Relaxed structures from a DFT study of the ligand transfer F* + HCOOH → HCOO* + HF, which hands HCOO to a top Hf atom (originally bonded to 5 F and 3 O) on fluorinated monoclinic HfO2(-111), with 18.3 F per nm²

They can include metastable forms and reference structures, such as a clean host or a free molecule. Learned potentials proposed many of the starting structures, and made any amorphous part.

A slab (CF48H2Hf36O50), relaxed in r2SCAN+rVV10 with the first 48 atoms held:
137
Lattice="11.8704 0 0 -4.9449 11.0328 0 0 0 25" pbc="T T F"
F 9.338 1.95 6.002
F 3.736 5.632 6
F -1.868 9.308 6
F 6.496 1.331 6.55
F 0.893 5.012 6.549
F 7.156 8.689 6.55
F 2.478 2.904 6.79
F 8.741 6.584 6.793
F 3.136 10.257 6.793
F -0.059 2.375 6.91
F 6.208 6.051 6.912
F 0.603 9.726 6.913
F 7.902 3.656 7.112
F 2.297 7.333 7.113
F -3.308 11.009 7.113
F 10.588 0.273 7.436
F 4.982 3.952 7.436
F -0.624 7.63 7.437
O 4.238 0.622 7.831
Hf 9.644 2.478 7.787
O -1.368 4.301 7.831
Hf 4.039 6.155 7.787
O 4.898 7.978 7.832
Hf -1.566 9.832 7.787
Hf 6.326 0.195 8.047
Hf 0.721 3.875 8.045
Hf 6.986 7.552 8.046
Hf 3.796 2.488 8.232
Hf -1.809 6.166 8.234
Hf 4.457 9.844 8.233
F 8.348 0.873 8.5
F 2.743 4.551 8.499
F -2.862 8.229 8.502
Hf 0.484 0.349 8.714
Hf 6.749 4.027 8.713
Hf 1.143 7.705 8.713
F 1.806 2.053 8.871
O 5.873 2.157 8.941
F 8.072 5.729 8.873
O 0.267 5.835 8.941
F 2.467 9.407 8.875
O 6.533 9.512 8.942
O -0.677 2.062 9.205
O 5.588 5.74 9.205
O -0.017 9.419 9.206
O 8.494 3.226 9.455
O 2.889 6.904 9.455
O -2.716 10.583 9.456
O 3.813 2.907 10.173
O -1.792 6.595 10.165
O 4.472 10.269 10.188
O 6.616 0.211 10.514
O 0.999 3.877 10.477
O 7.254 7.564 10.484
O 0.208 0.252 10.822
O 6.483 3.925 10.816
O 0.871 7.608 10.815
Hf 5.493 1.981 11.113
Hf -0.096 5.646 11.084
Hf 6.151 9.338 11.128
O -1.403 4.102 11.246
O 4.206 0.424 11.267
Hf -0.286 2.317 11.292
Hf 5.97 5.991 11.277
O 4.868 7.771 11.284
Hf 0.377 9.681 11.302
O 9.631 1.687 11.54
Hf 8.538 3.476 11.496
O 4.022 5.361 11.503
Hf 2.917 7.136 11.502
O -1.567 9.042 11.544
Hf -2.679 10.823 11.514
Hf 2.76 3.803 11.728
Hf -2.859 7.488 11.702
Hf 8.379 0.111 11.756
O 1.771 1.847 11.979
O 8.014 5.535 11.981
O 2.429 9.196 11.99
O 1.632 5.571 12.33
O -3.955 9.259 12.334
O 7.251 1.907 12.374
O -1.179 6.525 12.626
O 4.461 2.891 12.657
O 5.08 10.188 12.71
O -0.239 2.629 13.325
O 5.972 6.184 13.344
O 0.437 9.995 13.349
O 2.614 0.03 13.627
O 8.871 3.736 13.599
O 3.266 7.328 13.586
O -3.231 7.288 13.832
F 0.151 0.083 13.922
O 2.361 3.629 13.862
F 0.8 7.434 13.912
O 3.036 10.95 13.926
Hf 1.473 1.772 14.059
Hf 7.739 5.45 14.074
Hf 2.144 9.102 14.065
F 6.427 3.698 14.197
F -0.119 4.919 14.315
F 6.23 8.53 14.33
F 5.471 1.332 14.424
Hf 7.635 1.91 14.598
Hf -1.175 6.956 14.564
O 9.676 1.509 14.748
Hf 4.377 3.296 14.673
Hf 1.912 5.618 14.73
Hf -3.607 9.263 14.73
Hf 5.17 10.635 14.728
O -1.509 8.845 14.858
Hf -1.398 3.339 15.039
O 3.974 5.203 14.955
Hf 4.852 6.981 14.979
Hf -0.72 10.699 15.069
F 3.967 9.021 15.222
F 3.169 1.788 15.384
F -2.367 5.482 15.372
F 0.302 2.092 15.674
F 6.613 5.907 15.691
F 1.055 9.526 15.7
F 8.416 3.312 15.914
F 2.67 7.107 15.907
F 0.161 6.567 16.005
F 6.715 10.129 15.979
F -2.743 10.647 15.972
F 7.166 1.056 16.223
F 1.754 4.456 16.224
F 8.237 8.053 16.212
F 5.27 3.138 16.355
F -1.047 3.827 16.829
F 5.137 7.55 16.833
O 4.484 10.899 16.801
F 4.557 0.141 16.864
H 4.405 8.649 17.686
C 3.933 10.507 17.832
O 3.904 9.296 18.264
H 8.352 0.181 18.476

A slab (CF48H2Hf36O50), relaxed in r2SCAN+rVV10 with the first 48 atoms held:
137
Lattice="11.8704 0 0 -4.9449 11.0328 0 0 0 25" pbc="T T F"
F 9.338 1.95 6.002
F 3.736 5.632 6
F -1.868 9.308 6
F 6.496 1.331 6.55
F 0.893 5.012 6.549
F 7.156 8.689 6.55
F 2.478 2.904 6.79
F 8.741 6.584 6.793
F 3.136 10.257 6.793
F -0.059 2.375 6.91
F 6.208 6.051 6.912
F 0.603 9.726 6.913
F 7.902 3.656 7.112
F 2.297 7.333 7.113
F -3.308 11.009 7.113
F 10.588 0.273 7.436
F 4.982 3.952 7.436
F -0.624 7.63 7.437
O 4.238 0.622 7.831
Hf 9.644 2.478 7.787
O -1.368 4.301 7.831
Hf 4.039 6.155 7.787
O 4.898 7.978 7.832
Hf -1.566 9.832 7.787
Hf 6.326 0.195 8.047
Hf 0.721 3.875 8.045
Hf 6.986 7.552 8.046
Hf 3.796 2.488 8.232
Hf -1.809 6.166 8.234
Hf 4.457 9.844 8.233
F 8.348 0.873 8.5
F 2.743 4.551 8.499
F -2.862 8.229 8.502
Hf 0.484 0.349 8.714
Hf 6.749 4.027 8.713
Hf 1.143 7.705 8.713
F 1.806 2.053 8.871
O 5.873 2.157 8.941
F 8.072 5.729 8.873
O 0.267 5.835 8.941
F 2.467 9.407 8.875
O 6.533 9.512 8.942
O -0.677 2.062 9.205
O 5.588 5.74 9.205
O -0.017 9.419 9.206
O 8.494 3.226 9.455
O 2.889 6.904 9.455
O -2.716 10.583 9.456
O 3.812 2.906 10.174
O -1.792 6.596 10.165
O 4.472 10.268 10.188
O 6.617 0.214 10.516
O 0.998 3.877 10.477
O 7.255 7.562 10.486
O 0.208 0.252 10.822
O 6.484 3.924 10.816
O 0.872 7.61 10.817
Hf 5.488 1.984 11.115
Hf -0.096 5.647 11.084
Hf 6.154 9.336 11.127
O -1.403 4.101 11.249
O 4.205 0.424 11.268
Hf -0.286 2.317 11.293
Hf 5.97 5.99 11.282
O 4.87 7.772 11.287
Hf 0.378 9.682 11.303
O 9.63 1.687 11.542
Hf 8.539 3.477 11.491
O 4.022 5.361 11.5
Hf 2.919 7.136 11.505
O -1.565 9.042 11.545
Hf -2.679 10.822 11.514
Hf 2.761 3.804 11.73
Hf -2.858 7.488 11.703
Hf 8.378 0.108 11.753
O 1.771 1.847 11.978
O 8.024 5.531 11.98
O 2.432 9.198 11.992
O 1.629 5.569 12.329
O -3.953 9.259 12.332
O 7.25 1.91 12.378
O -1.181 6.522 12.626
O 4.463 2.895 12.659
O 5.081 10.19 12.708
O -0.242 2.628 13.327
O 5.979 6.175 13.343
O 0.44 9.999 13.35
O 2.615 0.031 13.627
O 8.855 3.71 13.604
O 3.254 7.318 13.582
O -3.231 7.288 13.836
F 0.155 0.085 13.922
O 2.362 3.629 13.861
F 0.79 7.442 13.911
O 3.035 10.958 13.933
Hf 1.474 1.776 14.056
Hf 7.736 5.449 14.07
Hf 2.149 9.092 14.066
F 6.423 3.696 14.224
F -0.118 4.921 14.316
F 6.241 8.528 14.329
F 5.478 1.34 14.426
Hf 7.654 1.922 14.568
Hf -1.18 6.958 14.565
Hf 4.372 3.305 14.683
Hf 1.915 5.629 14.72
Hf -3.604 9.263 14.736
Hf 5.175 10.631 14.724
O 9.686 1.508 14.776
O -1.503 8.851 14.854
O 3.967 5.211 14.962
Hf 4.859 6.988 15.015
Hf -1.392 3.344 15.051
Hf -0.717 10.705 15.059
F 3.979 9.015 15.189
F 3.17 1.784 15.381
F -2.361 5.468 15.362
F 0.311 2.102 15.677
F 6.63 5.906 15.692
F 1.073 9.551 15.702
F 8.424 3.307 15.919
F 2.636 7.138 15.889
F 0.142 6.575 16.011
F 6.719 10.134 15.981
F -2.733 10.646 15.977
F 7.118 1.126 16.242
F 1.749 4.471 16.219
F 8.254 8.054 16.218
F 5.223 3.151 16.385
F -1.044 3.818 16.844
F 5.117 7.531 16.825
O 4.399 10.841 16.757
F 4.581 0.15 16.859
H 7.261 0.204 17.638
C 3.975 10.404 17.828
O 2.798 10.66 18.285
H 4.58 9.764 18.475

A slab (CF48H2Hf36O50), relaxed in r2SCAN+rVV10 with the first 48 atoms held:
137
Lattice="11.8704 0 0 -4.9449 11.0328 0 0 0 25" pbc="T T F"
F 9.338 1.95 6.002
F 3.736 5.632 6
F -1.868 9.308 6
F 6.496 1.331 6.55
F 0.893 5.012 6.549
F 7.156 8.689 6.55
F 2.478 2.904 6.79
F 8.741 6.584 6.793
F 3.136 10.257 6.793
F -0.059 2.375 6.91
F 6.208 6.051 6.912
F 0.603 9.726 6.913
F 7.902 3.656 7.112
F 2.297 7.333 7.113
F -3.308 11.009 7.113
F 10.588 0.273 7.436
F 4.982 3.952 7.436
F -0.624 7.63 7.437
O 4.238 0.622 7.831
Hf 9.644 2.478 7.787
O -1.368 4.301 7.831
Hf 4.039 6.155 7.787
O 4.898 7.978 7.832
Hf -1.566 9.832 7.787
Hf 6.326 0.195 8.047
Hf 0.721 3.875 8.045
Hf 6.986 7.552 8.046
Hf 3.796 2.488 8.232
Hf -1.809 6.166 8.234
Hf 4.457 9.844 8.233
F 8.348 0.873 8.5
F 2.743 4.551 8.499
F -2.862 8.229 8.502
Hf 0.484 0.349 8.714
Hf 6.749 4.027 8.713
Hf 1.143 7.705 8.713
F 1.806 2.053 8.871
O 5.873 2.157 8.941
F 8.072 5.729 8.873
O 0.267 5.835 8.941
F 2.467 9.407 8.875
O 6.533 9.512 8.942
O -0.677 2.062 9.205
O 5.588 5.74 9.205
O -0.017 9.419 9.206
O 8.494 3.226 9.455
O 2.889 6.904 9.455
O -2.716 10.583 9.456
O 3.814 2.905 10.168
O -1.793 6.604 10.168
O 4.471 10.26 10.194
O 6.619 0.199 10.517
O 0.997 3.888 10.474
O 7.261 7.572 10.503
O 0.209 0.251 10.822
O 6.478 3.918 10.815
O 0.874 7.613 10.818
Hf 5.497 1.972 11.105
Hf -0.114 5.658 11.096
Hf 6.158 9.342 11.137
O -1.408 4.1 11.218
O 4.21 0.42 11.263
Hf -0.294 2.322 11.284
Hf 5.976 5.992 11.287
O 4.873 7.776 11.291
Hf 0.382 9.674 11.317
O 9.632 1.683 11.543
Hf 8.536 3.473 11.486
O 4.019 5.364 11.511
Hf 2.924 7.152 11.499
O -1.567 9.044 11.549
Hf -2.675 10.827 11.515
Hf 2.756 3.804 11.702
Hf -2.849 7.48 11.724
Hf 8.379 0.094 11.77
O 1.753 1.862 11.97
O 8.017 5.525 11.971
O 2.434 9.186 12.025
O 1.626 5.584 12.338
O 7.252 1.889 12.369
O -3.948 9.271 12.364
O 4.44 2.873 12.638
O -1.183 6.506 12.647
O 5.096 10.206 12.72
O -0.234 2.69 13.323
O 5.98 6.173 13.343
O 0.447 9.978 13.361
O 2.626 0.087 13.604
O 8.901 3.739 13.566
O 3.264 7.315 13.593
O 2.377 3.65 13.845
O -3.256 7.266 13.845
O 3.035 10.932 13.943
F 0.139 0.135 13.952
F 0.756 7.409 14.008
Hf 1.486 1.798 14.054
F 6.409 3.699 14.058
Hf 7.734 5.423 14.075
Hf 2.136 9.074 14.131
F 6.223 8.521 14.305
F 5.464 1.326 14.397
F -0.107 4.995 14.443
Hf 7.587 1.91 14.576
Hf 4.394 3.322 14.635
Hf 1.975 5.645 14.617
Hf -1.237 6.989 14.63
O 9.64 1.557 14.708
Hf -3.635 9.274 14.713
Hf 5.15 10.671 14.739
O -1.559 8.901 14.79
Hf -1.414 3.365 14.982
O 3.983 5.22 14.981
Hf 4.883 7.004 15.017
Hf -0.738 10.719 15.059
F 3.991 9.047 15.269
F 3.179 1.84 15.383
F -2.371 5.417 15.387
F 0.331 2.191 15.662
F 6.634 5.9 15.691
F 1.008 9.564 15.72
F 8.229 3.388 15.83
F 2.498 7.214 15.831
F -2.795 10.705 15.928
F 6.687 10.081 15.968
F 7.189 1.012 16.208
F 1.679 4.623 16.201
F -0.209 6.771 16.244
F -3.589 8.051 16.195
F 5.386 3.121 16.261
O 9.578 0.052 16.82
F 4.502 0.173 16.86
F -1.364 3.394 16.921
F 5.049 7.416 16.855
C 9.031 0.441 17.853
H 9.794 2.196 17.863
O 9.225 1.588 18.405
H 3.396 10.837 18.408

A slab (CF47HHf36O50), relaxed in r2SCAN+rVV10 with the first 48 atoms held:
135
Lattice="11.8704 0 0 -4.9449 11.0328 0 0 0 25" pbc="T T F"
F 9.338 1.95 6.002
F 3.736 5.632 6
F -1.868 9.308 6
F 6.496 1.331 6.55
F 0.893 5.012 6.549
F 7.156 8.689 6.55
F 2.478 2.904 6.79
F 8.741 6.584 6.793
F 3.136 10.257 6.793
F -0.059 2.375 6.91
F 6.208 6.051 6.912
F 0.603 9.726 6.913
F 7.902 3.656 7.112
F 2.297 7.333 7.113
F -3.308 11.009 7.113
F 10.588 0.273 7.436
F 4.982 3.952 7.436
F -0.624 7.63 7.437
O 4.238 0.622 7.831
Hf 9.644 2.478 7.787
O -1.368 4.301 7.831
Hf 4.039 6.155 7.787
O 4.898 7.978 7.832
Hf -1.566 9.832 7.787
Hf 6.326 0.195 8.047
Hf 0.721 3.875 8.045
Hf 6.986 7.552 8.046
Hf 3.796 2.488 8.232
Hf -1.809 6.166 8.234
Hf 4.457 9.844 8.233
F 8.348 0.873 8.5
F 2.743 4.551 8.499
F -2.862 8.229 8.502
Hf 0.484 0.349 8.714
Hf 6.749 4.027 8.713
Hf 1.143 7.705 8.713
F 1.806 2.053 8.871
O 5.873 2.157 8.941
F 8.072 5.729 8.873
O 0.267 5.835 8.941
F 2.467 9.407 8.875
O 6.533 9.512 8.942
O -0.677 2.062 9.205
O 5.588 5.74 9.205
O -0.017 9.419 9.206
O 8.494 3.226 9.455
O 2.889 6.904 9.455
O -2.716 10.583 9.456
O 3.814 2.88 10.174
O -1.807 6.595 10.177
O 4.468 10.238 10.204
O 6.625 0.198 10.534
O 0.997 3.881 10.468
O 7.247 7.595 10.516
O 0.207 0.245 10.826
O 6.475 3.909 10.814
O 0.861 7.593 10.808
Hf 5.518 1.958 11.088
Hf -0.133 5.665 11.114
O -1.398 4.096 11.221
Hf 6.141 9.342 11.165
O 4.226 0.41 11.301
Hf -0.298 2.316 11.268
Hf 5.965 5.993 11.291
O 4.858 7.77 11.323
Hf 0.372 9.648 11.302
O 9.624 1.692 11.44
Hf 8.542 3.485 11.501
O 4.002 5.338 11.485
Hf 2.915 7.122 11.492
O -1.598 9.04 11.488
Hf -2.679 10.813 11.51
Hf 2.735 3.792 11.689
Hf -2.856 7.485 11.744
Hf 8.394 0.115 11.775
O 7.987 5.554 11.941
O 1.764 1.854 11.974
O 2.42 9.143 11.997
O 1.602 5.555 12.349
O 7.268 1.914 12.387
O -3.969 9.284 12.401
O 4.468 2.875 12.636
O -1.171 6.543 12.679
O 5.078 10.227 12.774
O -0.228 2.626 13.328
O 5.925 6.116 13.343
O 0.321 9.716 13.354
O 9.016 3.937 13.536
O 2.648 0.066 13.587
O 3.229 7.235 13.606
O 2.429 3.617 13.845
O 2.857 10.855 13.821
O 8.584 7.269 13.871
F 6.485 3.666 14
F 0.081 0.158 14.101
O 9.441 1.584 14.138
Hf 1.508 1.754 14.059
Hf 7.72 5.449 14.055
Hf 2.093 8.988 14.081
F 5.449 1.086 14.21
F 0.761 7.281 14.237
F 6.168 8.415 14.281
F -0.157 4.95 14.546
Hf 7.452 1.754 14.613
Hf 4.485 3.246 14.569
Hf 2.014 5.547 14.642
Hf -1.292 6.918 14.717
Hf -3.8 9.239 14.788
Hf 4.956 10.802 14.775
Hf 10.415 3.221 14.922
O 4.052 5.088 15.05
O -1.711 8.838 14.951
Hf -0.81 10.594 15.014
Hf 4.846 6.963 15.073
F 3.925 9.079 15.268
F 3.274 1.818 15.365
F 9.394 5.413 15.491
F 0.607 2.546 15.64
F 6.59 5.787 15.701
F 1.035 9.591 15.692
F 8.377 3.129 15.814
F 2.711 7.067 15.891
F -3.003 10.789 15.874
F 5.851 2.578 15.969
F 6.37 10.002 16.013
F 8.107 0.491 16.071
O 10.457 1.419 16.345
F 1.684 4.731 16.312
F 8.036 8.049 16.268
F -0.403 6.819 16.407
F 4.419 0.097 16.812
F 5.146 7.463 16.867
O -1.265 3.437 17.129
C 10.554 2.21 17.348
H 10.587 1.8 18.361
